Relaxed surfaces of La2SnO2S3 (Pnma)

Miller indices refer to the conventional cell with roughly a = 5.9 Å, b = 19.2 Å, c = 5.9 Å. A slab's termination, or an adsorbate's site, needn't be the most stable one. Unless it was free, the lattice is the bulk crystal's, which may come from another functional.

A (011) slab (16 La, 16 O, 24 S and 8 Sn atoms), relaxed in r2SCAN+rVV10:
64
Lattice="5.8686 0 0 0 19.9319 0 0 0 26.0843" pbc="T T F"
S 4.4 0.79 7.977
S 4.402 10.756 7.977
La 1.481 9.518 8.24
La 1.453 19.484 8.24
S 1.504 2.788 8.889
S 1.431 12.754 8.889
O 0.12 7.991 8.95
O 2.817 7.976 8.963
O 0.117 17.942 8.963
O 2.815 17.957 8.95
Sn 4.915 2.766 9.172
S 4.395 5.045 9.197
Sn 3.887 12.732 9.172
S 4.408 15.011 9.197
La 1.457 6.3 9.891
La 1.477 16.266 9.891
La 4.413 8.551 10.568
La 4.39 18.517 10.568
Sn 2.029 2.187 11.228
S 1.532 9.882 11.174
Sn 0.906 12.153 11.228
S 1.402 19.848 11.174
S 4.442 2.055 11.498
S 4.361 12.021 11.498
O 2.925 6.975 11.644
O 0.009 16.94 11.644
O 0.005 6.972 11.656
O 2.929 16.938 11.656
S 1.415 4.134 12.361
S 1.519 14.1 12.361
La 4.388 5.395 12.645
La 4.415 15.36 12.645
La 1.481 7.674 13.439
La 1.454 17.639 13.439
S 4.453 8.934 13.723
S 4.35 18.9 13.723
O 2.944 6.094 14.44
O 5.863 6.096 14.428
O 2.94 16.062 14.428
O 5.859 16.059 14.44
S 1.507 1.047 14.586
S 1.427 11.013 14.586
Sn 4.963 0.915 14.856
S 4.336 3.186 14.911
Sn 3.84 10.881 14.856
S 4.467 13.152 14.911
La 1.456 4.517 15.517
La 1.479 14.483 15.517
La 4.412 6.768 16.194
La 4.391 16.734 16.194
Sn 1.981 0.336 16.912
S 1.473 8.023 16.887
Sn 0.953 10.302 16.912
S 1.461 17.989 16.887
O 3.052 5.092 17.122
O 5.749 5.077 17.134
O 3.054 15.043 17.134
O 5.751 15.058 17.122
S 4.438 0.314 17.195
S 4.365 10.28 17.195
La 4.388 3.55 17.845
La 4.415 13.516 17.845
S 1.466 2.312 18.108
S 1.468 12.278 18.108

A (131) slab (24 La, 24 O, 36 S and 12 Sn atoms), relaxed in r2SCAN+rVV10 with the first 36 atoms held:
96
Lattice="8.2851 0 0 4.0994 22.7491 0 0 0 26.2348" pbc="T T F"
S 3.168 5.807 11.29
S 7.178 5.735 11.401
S 9.449 17.133 11.364
S 5.174 17.061 11.475
S 7.298 14.172 11.838
S 1.161 2.768 11.885
S 3.054 14.117 11.924
S 5.202 2.712 11.97
O 7.273 10.859 12.247
O 5.198 22.236 12.242
O 9.334 22.256 12.248
O 3.137 10.872 12.262
Sn 5.104 4.995 12.536
La 3.16 0.499 12.928
La 7.322 0.509 12.912
La 5.211 11.894 12.896
La 9.334 11.883 12.913
Sn 8.672 4.68 13.019
Sn 3.827 15.925 13.216
La 3.165 8.722 13.322
La 7.289 8.711 13.338
La 5.177 20.096 13.323
La 9.339 20.106 13.307
Sn 7.395 15.61 13.699
O 5.226 9.746 13.988
O 9.363 9.733 13.972
O 7.265 21.099 13.987
O 11.401 21.118 13.992
S 9.446 6.488 14.311
S 7.298 17.893 14.265
S 5.202 6.433 14.396
S 11.339 17.838 14.35
S 7.325 3.544 14.76
S 5.321 14.87 14.834
S 3.05 3.472 14.871
S 9.331 14.798 14.945
S 2.99 8.214 7.966
S 7.171 8.369 7.969
S 3.183 16.276 8.261
S 7.221 16.325 8.319
S 5.218 4.889 8.447
S 1.021 4.966 8.602
O 1.084 1.822 8.928
O 5.236 1.8 8.922
Sn 9.092 7.331 8.891
O 3.125 12.975 8.865
O 7.272 13 8.871
Sn 4.599 6.983 9.35
La 5.185 13.928 9.403
La 9.335 13.95 9.397
La 3.157 2.948 9.517
La 7.305 2.913 9.512
La 7.282 10.832 9.898
La 3.117 10.851 9.926
La 5.19 22.534 9.889
La 9.329 22.538 9.898
Sn 11.453 17.758 10.015
Sn 7.466 17.755 10.078
S 11.453 20.111 10.414
O 7.306 0.629 10.548
O 5.199 11.885 10.471
O 9.352 11.908 10.48
S 7.238 20.071 10.531
O 3.152 0.631 10.55
S 5.215 8.675 10.938
S 9.33 8.608 10.954
S 7.285 11.93 15.297
S 3.169 11.997 15.281
S 5.261 0.535 15.704
O 5.194 19.976 15.687
O 9.348 19.974 15.684
S 1.046 0.494 15.821
O 3.148 8.697 15.755
O 7.301 8.72 15.764
Sn 1.047 2.847 16.22
Sn 5.034 2.85 16.157
La 5.217 9.773 16.337
La 9.383 9.754 16.309
La 7.27 20.816 16.337
La 11.409 20.82 16.346
La 5.195 17.692 16.723
La 9.342 17.657 16.718
La 3.165 6.655 16.838
La 7.315 6.677 16.832
Sn 7.901 13.622 16.885
Sn 3.408 13.274 17.344
O 7.264 18.805 17.313
O 11.415 18.783 17.307
O 5.227 7.605 17.364
O 9.375 7.63 17.37
S 3.193 15.639 17.633
S 7.281 15.716 17.788
S 5.278 4.28 17.916
S 1.031 4.329 17.974
S 5.328 12.236 18.266
S 9.509 12.391 18.269

A (101) slab (24 La, 24 O, 36 S and 12 Sn atoms), relaxed in r2SCAN+rVV10:
96
Lattice="8.2851 0 0 0 19.0546 0 0 0 26.2178" pbc="T T F"
S 7.332 14.291 7.516
S 3.033 14.291 7.849
S 3.086 2.601 7.905
S 7.248 2.572 7.869
S 3.086 6.926 7.905
S 7.248 6.955 7.869
O 1.059 9.792 8.016
O 5.205 9.801 8.02
O 1.059 18.79 8.016
O 5.205 18.781 8.02
La 7.284 10.788 8.147
La 7.284 17.794 8.147
La 3.131 10.747 8.168
La 3.131 17.835 8.168
Sn 7.214 4.764 8.623
Sn 3.289 4.764 8.682
Sn 0.806 14.291 9.061
La 1.04 1.244 9.906
La 5.21 1.259 9.895
La 1.04 8.283 9.906
La 5.21 8.268 9.895
Sn 4.428 14.291 9.87
O 3.129 0.015 10.017
O 3.129 9.512 10.017
O 7.27 9.541 10.013
S 5.236 12.096 10.044
S 5.236 16.486 10.044
O 7.27 19.041 10.013
S 0.989 4.764 10.14
S 1.039 12.165 10.1
S 1.039 16.416 10.1
S 5.234 4.764 10.203
S 3.144 2.526 11.99
S 3.144 7.001 11.99
O 1.074 9.535 12.047
S 3.13 14.291 11.99
O 1.074 19.046 12.047
O 5.226 0.017 12.055
S 7.244 2.528 12.08
S 7.244 6.999 12.08
O 5.226 9.51 12.055
La 3.158 10.733 12.126
La 7.291 10.738 12.137
S 7.138 14.291 12.072
La 3.158 17.848 12.126
La 7.291 17.843 12.137
Sn 7.964 4.764 12.287
Sn 3.294 4.764 12.754
Sn 5.077 14.291 13.464
Sn 0.407 14.291 13.93
La 1.08 1.211 14.081
La 5.214 1.206 14.092
S 1.233 4.764 14.146
La 1.08 8.316 14.081
La 5.214 8.321 14.092
S 1.127 12.055 14.137
S 1.127 16.526 14.137
O 7.297 0.008 14.171
S 5.242 4.764 14.228
O 3.145 9.545 14.163
O 7.297 9.519 14.171
S 5.227 12.054 14.228
S 5.227 16.528 14.228
O 3.145 19.037 14.163
S 3.138 14.291 16.015
S 7.332 2.638 16.118
S 7.332 6.889 16.118
S 7.382 14.291 16.077
O 1.102 0.014 16.205
S 3.135 2.568 16.174
S 3.135 6.959 16.174
O 1.102 9.513 16.205
O 5.243 9.542 16.201
O 5.243 19.039 16.201
Sn 3.943 4.764 16.347
La 3.161 10.786 16.323
La 7.331 10.772 16.312
La 3.161 17.796 16.323
La 7.331 17.81 16.312
Sn 7.566 4.764 17.157
Sn 5.083 14.291 17.536
Sn 1.157 14.291 17.595
La 5.24 1.219 18.05
La 1.087 1.261 18.071
La 1.087 8.266 18.071
La 5.24 8.308 18.05
O 3.166 0.274 18.198
O 7.312 0.265 18.201
O 3.166 9.253 18.198
O 7.312 9.262 18.201
S 1.124 12.099 18.349
S 5.285 12.128 18.313
S 1.124 16.483 18.349
S 5.285 16.453 18.313
S 5.339 4.764 18.368
S 1.039 4.764 18.702

A (121) slab (24 La, 24 O, 36 S and 12 Sn atoms), relaxed in r2SCAN+rVV10 with the first 36 atoms held:
96
Lattice="8.2851 0 0 -0.0287 20.7778 0 0 0 27.0526" pbc="T T F"
S 1.132 13.087 11.541
S 5.173 13.047 11.635
S 3.141 18.598 11.619
S 7.182 18.558 11.712
La 1.049 3.909 12.094
La 5.211 3.916 12.076
S 7.296 10.259 12.475
O 3.137 5.008 12.581
O 7.273 5.028 12.583
S 3.021 10.206 12.597
O 3.116 15.4 12.575
O 7.265 15.415 12.588
Sn 7.955 20.557 12.685
La 1.054 16.529 13.043
La 5.177 16.521 13.06
Sn 3.238 20.327 13.213
S 3.169 1.894 13.39
S 7.211 1.854 13.484
S 5.289 7.361 13.569
S 1.045 7.321 13.662
Sn 0.948 9.666 13.839
La 3.132 13.464 14.01
La 7.293 13.472 13.992
Sn 4.516 9.436 14.368
O 1.078 4.207 14.472
O 5.226 4.187 14.47
O 1.069 14.594 14.477
O 5.206 14.578 14.464
S 1.164 19.787 14.456
S 5.174 19.734 14.578
La 3.165 5.307 14.959
La 7.289 5.299 14.977
S 5.289 11.435 15.34
S 1.045 11.395 15.434
S 7.298 16.947 15.418
S 3.054 16.906 15.511
S 7.232 20.08 7.847
S 3.081 20.13 7.891
La 1.035 5.716 8.529
La 5.19 5.754 8.528
S 3.255 12.475 8.525
S 7.168 12.108 8.773
O 3.106 6.505 8.866
O 7.261 6.541 8.853
O 7.259 16.92 8.856
O 3.119 16.956 8.86
S 7.229 3.481 9.098
La 1.03 17.943 9.234
La 5.18 17.975 9.228
Sn 7.176 1.113 9.259
S 3.078 3.45 9.302
Sn 3.243 1.085 9.378
S 1.151 8.988 9.807
Sn 4.951 11.46 9.778
S 5.159 9.071 9.951
La 3.148 15.005 10.235
La 7.251 15.023 10.275
Sn 0.327 11.102 10.443
O 1.042 16.142 10.647
O 1.045 5.874 10.725
O 5.204 5.913 10.722
O 5.207 16.179 10.665
S 0.951 0.94 10.784
S 5.238 0.894 10.832
La 3.131 7.119 11.213
La 7.286 7.158 11.19
La 1.084 2.096 15.84
La 5.213 2.057 15.863
S 7.262 8.321 16.22
O 3.169 3.341 16.327
O 7.295 3.302 16.33
S 3.263 8.275 16.269
O 7.264 13.814 16.388
O 3.143 13.851 16.406
Sn 3.859 18.891 16.61
La 1.038 14.988 16.818
La 5.219 14.97 16.778
S 7.34 0.144 17.101
S 3.064 0.227 17.246
Sn 7.52 18.533 17.275
Sn 0.972 8.131 17.674
S 1.137 5.766 17.751
Sn 5.324 8.103 17.794
La 3.156 12.05 17.818
La 7.291 12.018 17.825
S 5.27 5.734 17.955
O 1.109 2.71 18.187
O 5.238 2.675 18.2
O 1.066 13.037 18.193
O 5.212 13.073 18.196
S 5.303 17.885 18.279
La 3.18 3.499 18.524
La 7.309 3.461 18.525
S 0.93 17.519 18.528
S 1.105 9.863 19.162
S 5.239 9.913 19.205

A (010) slab (8 La, 8 O, 12 S and 4 Sn atoms), relaxed in r2SCAN+rVV10:
32
Lattice="5.8483 0 0 0 5.8686 0 0 0 34.6946" pbc="T T F"
Sn 1.611 2.084 8.069
S 1.997 4.589 8.406
S 0.269 4.06 9.474
S 2.967 1.52 10.043
La 2.878 4.388 11.346
La 0.027 1.478 11.435
O 4.402 5.85 12.543
O 1.447 2.931 12.637
O 4.419 2.955 12.564
O 1.45 5.839 12.592
La 2.949 1.471 13.76
La 5.828 4.415 13.827
S 0.078 1.501 15.127
S 2.859 4.436 15.125
Sn 5.438 0.885 17.348
S 3.015 1.399 17.342
Sn 3.335 3.82 17.347
S 5.758 4.334 17.353
S 0.065 1.501 19.569
S 2.846 4.435 19.567
La 2.944 1.48 20.868
La 5.824 4.405 20.935
O 4.353 0.021 22.13
O 1.474 2.905 22.103
O 1.477 5.865 22.057
O 4.371 2.915 22.151
La 0.046 1.454 23.348
La 2.897 4.413 23.259
S 5.805 4.454 24.652
S 2.655 1.125 25.22
S 0.927 1.654 26.289
Sn 1.313 5.018 26.626

A (011) slab (24 La, 24 O, 36 S and 12 Sn atoms), relaxed in r2SCAN+rVV10 with the first 40 atoms held:
96
Lattice="5.8686 0 0 0 19.9319 0 0 0 31.6752" pbc="T T F"
S 1.428 4.082 12.365
S 1.506 14.048 12.365
La 4.388 5.379 12.673
La 4.414 15.345 12.673
La 1.48 7.689 13.411
La 1.454 17.655 13.411
S 4.441 8.986 13.72
S 4.362 18.952 13.72
O 0.004 6.098 14.429
O 2.939 6.093 14.445
O 2.93 16.064 14.429
O 5.864 16.059 14.445
S 1.53 1.095 14.53
S 1.404 11.06 14.53
Sn 4.977 1.003 14.829
Sn 3.826 10.969 14.829
S 4.362 3.267 15.023
S 4.441 13.232 15.023
La 1.454 4.513 15.495
La 1.48 14.479 15.495
La 4.414 6.839 16.18
La 4.388 16.805 16.18
S 1.506 8.086 16.652
S 1.428 18.052 16.652
Sn 2.043 0.384 16.846
Sn 0.892 10.349 16.846
S 4.464 0.292 17.146
S 4.339 10.258 17.146
O 2.93 5.259 17.231
O 5.864 5.254 17.246
O 0.004 15.225 17.231
O 2.939 15.22 17.246
S 1.428 2.366 17.956
S 1.506 12.332 17.956
La 4.388 3.663 18.264
La 4.414 13.629 18.264
La 1.48 5.973 19.002
La 1.454 15.939 19.002
S 4.441 7.27 19.31
S 4.362 17.236 19.31
S 4.405 0.763 7.988
S 4.397 10.729 7.988
La 1.478 9.478 8.226
La 1.457 19.444 8.226
S 1.514 2.763 8.885
O 0.118 7.952 8.94
S 1.42 12.729 8.885
O 2.816 17.918 8.94
O 2.814 7.939 8.955
O 0.12 17.905 8.955
Sn 4.928 2.742 9.177
S 4.401 5.019 9.197
Sn 3.875 12.708 9.177
S 4.402 14.985 9.197
La 1.457 6.266 9.893
La 1.478 16.232 9.893
La 4.412 8.521 10.557
La 4.391 18.487 10.557
S 1.525 9.849 11.147
S 1.409 19.815 11.147
Sn 2.045 2.148 11.219
Sn 0.889 12.114 11.219
S 4.456 2.028 11.505
S 4.347 11.994 11.505
O 2.926 6.952 11.644
O 0.009 16.918 11.644
O 0.004 6.949 11.654
O 2.93 16.915 11.654
O 2.943 4.4 20.031
O 5.864 4.403 20.021
O 2.939 14.369 20.021
O 5.86 14.366 20.031
S 1.413 9.324 20.17
S 1.522 19.29 20.17
S 4.343 1.503 20.528
Sn 3.823 9.204 20.456
S 4.459 11.469 20.528
Sn 4.98 19.17 20.456
La 1.456 2.831 21.118
La 1.478 12.797 21.118
La 4.412 5.086 21.782
La 4.391 15.052 21.782
S 1.467 6.333 22.478
Sn 0.941 8.61 22.498
S 1.467 16.299 22.478
Sn 1.993 18.576 22.498
O 3.054 3.413 22.721
O 5.75 3.4 22.735
O 3.052 13.366 22.735
O 5.749 13.379 22.721
S 4.354 8.589 22.79
S 4.449 18.555 22.79
La 4.391 1.874 23.449
La 4.412 11.84 23.449
S 1.471 0.623 23.687
S 1.463 10.589 23.687
